Relaxed crystal structures

Sr3TeO4I2 (Amm2), relaxed in r2SCANh:
{"group": "Amm2", "cell": {"a": 5.784, "b": 5.799, "c": 13.818}, "sites": [["Sr", "2a", 0, 0, 0], ["Sr", "2a", 0, 0, 0.324], ["Sr", "2b", 0.5, 0, 0.5024], ["Te", "2b", 0.5, 0, 0.8533], ["I", "2a", 0, 0, 0.6441], ["I", "2b", 0.5, 0, 0.156], ["O", "8f", 0.2737, 0.2259, 0.9056]]}

Cs2TeI6 (Fm-3m), relaxed in r2SCANh:
{"group": "Fm-3m", "cell": {"a": 11.872}, "sites": [["Cs", "8c", 0.25, 0.25, 0.25], ["Te", "4a", 0, 0, 0], ["I", "24e", 0.2481, 0, 0]]}

GaTeI (Pnnm), relaxed in r2SCANh:
{"group": "Pnnm", "cell": {"a": 6.1, "b": 17.871, "c": 4.17}, "sites": [["Ga", "4g", 1.0483, 0.3034, 0], ["Te", "4g", 0.2802, 0.1791, 0], ["I", "4g", 0.28, 0.4204, 0]]}

Cu2GaTe2I (I-4m2), relaxed in r2SCANh:
{"group": "I-4m2", "cell": {"a": 4.265, "c": 18.091}, "sites": [["Ga", "2a", 0, 0, 0], ["Te", "4f", 0, 0.5, 0.087], ["Cu", "4e", 0, 0, 0.3377], ["I", "2d", 0, 0.5, 0.75]]}

Cu2AlTe2I (I-4m2), relaxed in r2SCANh:
{"group": "I-4m2", "cell": {"a": 4.257, "c": 18.188}, "sites": [["Al", "2a", 0, 0, 0], ["Te", "4f", 0, 0.5, 0.0862], ["Cu", "4e", 0, 0, 0.337], ["I", "2d", 0, 0.5, 0.75]]}

Cu3Al2Te4I (I-4m2), relaxed in r2SCANh:
{"group": "I-4m2", "cell": {"a": 4.25, "c": 30.368}, "sites": [["Cu", "2a", 0, 0, 0], ["Te", "4f", 0, 0.5, 0.0481], ["Al", "4e", 0, 0, 0.4002], ["Te", "4f", 0, 0.5, 0.8485], ["Cu", "4e", 0, 0, 0.1977], ["I", "2c", 0, 0.5, 0.25]]}

Ag2AlTe2I (I-4m2), relaxed in r2SCANh:
{"group": "I-4m2", "cell": {"a": 4.374, "c": 20.13}, "sites": [["Al", "2a", 0, 0, 0], ["Te", "4f", 0, 0.5, 0.075], ["Ag", "4e", 0, 0, 0.3412], ["I", "2d", 0, 0.5, 0.75]]}

Ag3Al2Te4I (I-4m2), relaxed in r2SCANh:
{"group": "I-4m2", "cell": {"a": 4.344, "c": 33.388}, "sites": [["Ag", "2a", 0, 0, 0], ["Te", "4f", 0, 0.5, 0.0521], ["Al", "4e", 0, 0, 0.4023], ["Te", "4f", 0, 0.5, 0.8567], ["Ag", "4e", 0, 0, 0.1945], ["I", "2c", 0, 0.5, 0.25]]}

SbTeI (C2/m), relaxed in r2SCANh:
{"group": "C2/m", "cell": {"a": 14.318, "b": 4.283, "c": 9.617, "beta": 129.99}, "sites": [["Sb", "4i", 0.3685, 0, 0.2406], ["Te", "4i", 0.3188, 0, 0.9051], ["I", "4i", 0.0749, 0, 0.3614]]}

Ag3Al2Te4I (P1), relaxed in r2SCANh:
{"group": "P1", "cell": {"a": 6.419, "b": 7.934, "c": 7.566, "alpha": 77.9, "beta": 65.09, "gamma": 65.27}, "sites": [["Al", "1a", 0, 0, 0], ["Al", "1a", 0.5882, 0.1864, 0.608], ["Ag", "1a", 0.2114, 0.3849, 0.1777], ["Ag", "1a", 0.7716, 0.6155, 0.8274], ["Ag", "1a", 0.3456, 0.8512, 0.3801], ["Te", "1a", 0.1423, 0.2869, 0.8811], ["I", "1a", 0.709, 0.4799, 0.5041], ["Te", "1a", 0.3038, 0.7072, 0.1041], ["Te", "1a", 0.9228, 0.9158, 0.7176], ["Te", "1a", 0.5701, 0.1019, 0.2993]]}

Ag3Al2Te4I (Cm), relaxed in r2SCANh:
{"group": "Cm", "cell": {"a": 23.413, "b": 4.349, "c": 6.567, "beta": 107.34}, "sites": [["Al", "2a", 0, 0, 0], ["Al", "2a", 0.1908, 0, 0.2067], ["Ag", "2a", 0.4207, 0, 0.4544], ["Ag", "2a", 0.5991, 0, 0.6028], ["Ag", "2a", 0.8031, 0, 0.7923], ["Te", "2a", 0.0977, 0, 0.8712], ["I", "2a", 0.2879, 0, 0.0819], ["Te", "2a", 0.5019, 0, 0.2347], ["Te", "2a", 0.699, 0, 0.4476], ["Te", "2a", 0.9052, 0, 0.6805]]}
